Relaxed crystal structures

Hf7TaC8 (Fm-3m), relaxed in r2SCAN:
{"group": "Fm-3m", "cell": {"a": 9.228}, "sites": [["Ta", "4a", 0, 0, 0], ["Hf", "4b", 0.5, 0.5, 0.5], ["Hf", "24d", 0, 0.25, 0.25], ["C", "8c", 0.25, 0.25, 0.25], ["C", "24e", 0.2461, 0, 0]]}

Hf7WC8 (Fm-3m), relaxed in r2SCAN:
{"group": "Fm-3m", "cell": {"a": 9.19}, "sites": [["W", "4a", 0, 0, 0], ["Hf", "4b", 0.5, 0.5, 0.5], ["Hf", "24d", 0, 0.25, 0.25], ["C", "8c", 0.25, 0.25, 0.25], ["C", "24e", 0.244, 0, 0]]}

Hf5NbC6 (P3112), relaxed in r2SCAN:
{"group": "P3_112", "cell": {"a": 5.645, "c": 15.971}, "sites": [["Nb", "3a", 0.1109, 0.8891, "1/3"], ["Hf", "3a", 0.4444, 0.5556, "1/3"], ["Hf", "3a", 0.7779, 0.2221, "1/3"], ["Hf", "3b", 0.1112, 0.8888, "5/6"], ["Hf", "3b", 0.4444, 0.5556, "5/6"], ["Hf", "3b", 0.7777, 0.2223, "5/6"], ["C", "6c", 0.7817, 0.8888, 0.2508], ["C", "6c", 0.1111, 0.5597, 0.251], ["C", "6c", 0.4405, 0.2181, 0.251]]}

Hf5NbC6 (P-3m1), relaxed in r2SCAN:
{"group": "P-3m1", "cell": {"a": 3.261, "c": 15.98}, "sites": [["Nb", "1a", 0, 0, 0], ["Hf", "2d", "1/3", "2/3", 0.1645], ["Hf", "2d", "2/3", "1/3", 0.3322], ["Hf", "1b", 0, 0, 0.5], ["C", "2d", "2/3", "1/3", 0.0794], ["C", "2c", 0, 0, 0.2474], ["C", "2d", "1/3", "2/3", 0.4158]]}
